Relaxed structures: β-Al0.25Ga1.75O3/β-AlGaO3 on β-Al0.5Ga1.5O3(010)

Each layer is strained to the substrate's lattice, and an alloy is one ordered cell. In a superlattice, the layers' middles were held while the interfaces relaxed.

A superlattice of the two layers (Al18Ga38O84), relaxed in r2SCAN:
140
Lattice="5.761 0 0 -2.9107 11.788 0 0 0 20.8754" pbc="T T T"
Ga 4.323 1.083 0.006
Al 2.943 4.017 0.024
O 0.032 5.899 0.032
O 2.815 5.87 0.021
Al -0.085 7.763 0.005
Ga -1.464 10.714 0.007
O 4.277 0.052 1.522
Ga 1.354 1.894 1.501
O 1.596 3.876 1.513
O 4.106 3.967 1.52
Ga -0.027 4.815 1.514
Ga 2.865 6.932 1.514
O -1.29 7.82 1.458
O 1.275 7.916 1.466
Ga 1.508 9.907 1.498
O -1.418 11.756 1.518
Ga 4.316 1.095 3.028
O 0.154 1.984 3.022
O 2.757 2.106 3.021
Al 2.951 4.021 3.025
O 0.026 5.837 3.033
O 2.826 5.878 3.019
Ga -0.121 7.753 3.012
O 0.113 9.737 3.021
O 2.709 9.832 3.018
Ga -1.46 10.726 3.031
O 4.281 0.057 4.538
Ga 1.365 1.904 4.538
O 1.603 3.878 4.538
O 4.097 3.967 4.538
Ga -0.028 4.789 4.538
Ga 2.852 6.906 4.538
O -1.323 7.819 4.538
O 1.286 7.914 4.538
Ga 1.507 9.908 4.538
O -1.415 11.772 4.538
Ga 4.32 1.092 6.051
O 0.154 1.989 6.051
O 2.76 2.104 6.051
Al 2.951 4.018 6.051
O 0.023 5.827 6.051
O 2.821 5.867 6.051
Ga -0.115 7.745 6.051
O 0.113 9.742 6.051
O 2.709 9.849 6.051
Ga -1.457 10.732 6.051
O 4.288 0.065 7.566
Ga 1.357 1.903 7.577
O 1.6 3.874 7.566
O 4.097 3.954 7.564
Ga -0.033 4.788 7.559
Ga 2.848 6.912 7.558
O -1.325 7.821 7.564
O 1.284 7.919 7.565
Ga 1.509 9.913 7.567
O -1.41 11.777 7.556
Ga 4.33 1.112 9.074
O 0.188 1.968 9.127
O 2.745 2.095 9.115
Al 2.942 4.014 9.071
O 0.025 5.835 9.06
O 2.818 5.871 9.069
Ga -0.122 7.754 9.082
O 0.112 9.745 9.072
O 2.722 9.84 9.075
Ga -1.454 10.752 9.074
O 1.497 0.03 10.565
O 4.276 0.046 10.56
Al 1.386 1.903 10.583
O 1.582 3.829 10.57
O 4.101 3.968 10.562
Ga -0.023 4.797 10.569
Ga 2.864 6.931 10.568
O -1.293 7.821 10.626
O 1.275 7.918 10.615
Ga 1.511 9.911 10.584
Al 2.935 4.009 12.048
O 0.033 5.895 12.041
Ga 4.338 1.101 12.056
O 0.209 1.942 12.054
O 2.733 2.078 12.052
O 2.808 5.863 12.053
Al -0.085 7.765 12.069
O 0.108 9.714 12.099
O 2.691 9.863 12.113
Ga -1.458 10.738 12.055
O 1.501 0.031 13.532
Al 1.376 1.893 13.532
O 1.577 3.826 13.528
O 4.11 3.961 13.523
Ga -0.023 4.819 13.525
Ga 2.871 6.964 13.522
O -1.257 7.805 13.534
O 1.274 7.956 13.531
Al 1.474 9.907 13.54
O 1.36 11.781 13.518
Ga 4.328 1.076 14.997
O 0.197 1.93 14.997
O 2.73 2.069 14.997
Al 2.932 4.01 14.997
O 0.038 5.912 14.997
O 2.812 5.876 14.997
Al -0.082 7.778 14.997
O 0.12 9.719 14.997
O 2.654 9.858 14.997
Ga -1.478 10.712 14.997
O 1.494 0.018 16.467
Al 1.373 1.884 16.467
O 1.576 3.825 16.467
O 4.109 3.964 16.467
Ga -0.023 4.818 16.467
Ga 2.873 6.97 16.467
O -1.259 7.824 16.467
O 1.275 7.963 16.467
Al 1.477 9.904 16.467
O 1.357 11.77 16.467
Ga 4.329 1.073 17.941
O 0.197 1.928 17.933
O 2.733 2.072 17.937
Al 2.935 4.017 17.942
O 0.04 5.906 17.942
O 2.814 5.88 17.941
Al -0.083 7.771 17.938
O 0.118 9.718 17.938
O 2.653 9.863 17.934
Ga -1.478 10.719 17.944
O 1.498 0.027 19.417
Al 1.381 1.896 19.396
O 1.579 3.833 19.41
O 4.11 3.976 19.417
Ga -0.02 4.821 19.42
Ga 2.873 6.962 19.421
O -1.255 7.805 19.409
O 1.275 7.953 19.407
Al 1.471 9.898 19.396
O 1.353 11.769 19.417
O 0.175 1.954 20.837
O 0.108 9.705 20.847
O 2.679 9.856 20.833
O 2.746 2.089 20.852
